Relaxed surfaces of CaV2O6 (P-3)

Miller indices refer to the conventional cell with roughly a = 10.2 Å, c = 3.6 Å. A slab's termination, or an adsorbate's site, needn't be the most stable one. Unless it was free, the lattice is the bulk crystal's, which may come from another functional.

A (11-20) slab (9 Ca, 54 O and 18 V atoms), relaxed in r2SCAN with the first 33 atoms held:
81
Lattice="3.624 0 0 0 17.556 0 0 0 29.9856" pbc="T T F"
O 0.907 3.656 12.229
V 0.902 5.709 12.34
O 2.749 8.689 12.295
O 0.875 0.089 12.622
V 2.722 3.068 12.578
O 2.717 5.122 12.689
O 0.907 13.334 13.208
V 2.722 13.93 13.543
O 2.719 10.974 13.578
O 0.905 6.713 13.653
O 2.749 15.548 13.73
V 2.722 9.335 13.79
O 2.749 2.097 13.885
O 0.907 9.344 14.473
O 0.905 4.261 14.917
Ca 0 0 14.993
Ca 2.716 5.852 14.993
Ca 0.908 11.704 14.993
O 2.719 13.295 15.068
O 2.717 8.212 15.512
O 0.875 15.459 16.101
V 0.902 8.221 16.196
O 0.875 2.008 16.255
O 2.719 10.843 16.332
V 0.902 3.626 16.443
O 0.905 6.582 16.408
O 2.717 4.222 16.777
O 0.907 12.434 17.297
V 0.902 14.487 17.408
O 2.749 17.467 17.363
V 2.722 11.846 17.646
O 0.875 8.867 17.69
O 2.717 13.9 17.757
O 0.945 10.461 7.249
O 0.863 5.756 7.715
V 2.669 10.839 7.768
O 2.702 12.448 7.91
O 2.71 16.682 7.916
O 2.709 1.946 8.257
V 2.768 5.894 8.327
V 2.71 0.404 8.916
O 2.735 7.342 9.079
O 2.714 10.122 9.291
O 0.897 0.568 9.546
O 2.718 4.657 9.453
Ca 2.714 14.421 9.49
Ca 0.902 3.036 9.646
O 0.903 13.044 9.744
Ca 0.902 8.898 10.252
O 2.708 17.092 10.645
O 0.909 6.61 11.008
O 0.895 15.314 10.994
O 2.719 2.223 11.141
V 0.899 16.984 11.142
O 0.909 10.982 11.402
V 0.905 12.588 11.353
O 2.717 13.18 11.644
O 0.907 4.376 18.342
V 2.719 4.968 18.632
O 2.715 6.574 18.583
V 2.725 0.572 18.844
O 0.905 15.333 18.845
O 2.729 2.242 18.991
O 2.715 10.946 18.978
O 0.916 0.464 19.34
Ca 2.722 8.658 19.734
O 2.721 4.512 20.242
Ca 2.722 14.52 20.339
O 2.727 16.988 20.439
Ca 0.91 3.135 20.495
O 0.906 12.899 20.533
O 0.91 7.434 20.695
O 0.889 10.214 20.907
V 0.914 17.152 21.07
V 0.856 11.662 21.659
O 0.915 15.61 21.729
O 0.914 0.874 22.07
O 0.922 5.108 22.076
V 0.955 6.717 22.217
O 2.761 11.8 22.271
O 2.679 7.095 22.737

A (10-10) slab (6 Ca, 36 O and 12 V atoms), relaxed in r2SCAN with the first 30 atoms held:
54
Lattice="3.624 0 0 0 10.136 0 0 0 32.7641" pbc="T T F"
O 2.749 6.176 11.804
O 2.719 8.796 11.771
O 2.719 1.415 11.902
Ca 0.908 0 12.632
V 2.722 7.483 12.775
V 0.902 3.618 13.332
O 0.907 7.832 13.363
O 2.717 3.284 13.928
O 0.905 5.144 13.968
O 2.719 10.06 14.223
O 0.907 1.784 14.262
O 2.717 7.372 14.828
V 2.722 1.45 14.859
V 0.902 7.721 15.416
Ca 2.716 5.068 15.558
O 0.905 3.653 16.288
O 0.905 6.408 16.419
O 0.875 9.028 16.387
O 2.749 1.263 16.476
V 0.902 3.865 17.927
O 2.717 4.549 17.919
O 2.749 7.766 18.395
Ca 0 0 18.484
O 0.875 2.37 18.574
O 0.907 5.587 19.05
V 2.722 6.271 19.041
O 2.719 3.728 20.549
O 0.875 8.873 20.492
O 2.749 1.108 20.582
O 2.719 6.483 20.68
O 0.905 9.008 7.326
V 0.906 9.16 8.891
O 2.717 9.786 9.123
O 2.714 2.834 9.592
O 0.905 7.58 9.565
O 0.906 0.732 10.137
V 2.717 1.323 10.205
Ca 0.948 5.559 10.323
O 0.904 3.778 11.73
Ca 0.908 5.035 21.48
V 2.725 2.395 21.562
O 0.909 2.715 22.144
V 0.907 8.73 22.092
O 2.716 8.44 22.578
O 0.903 0.022 22.944
O 0.905 6.97 22.927
O 2.718 5.107 23.216
V 2.717 6.741 23.536
O 2.719 2.003 23.586
V 0.907 2.288 24.178
Ca 2.718 9.931 24.578
O 0.907 3.632 24.984
O 2.717 7.274 25.068
O 0.907 0.997 25.328
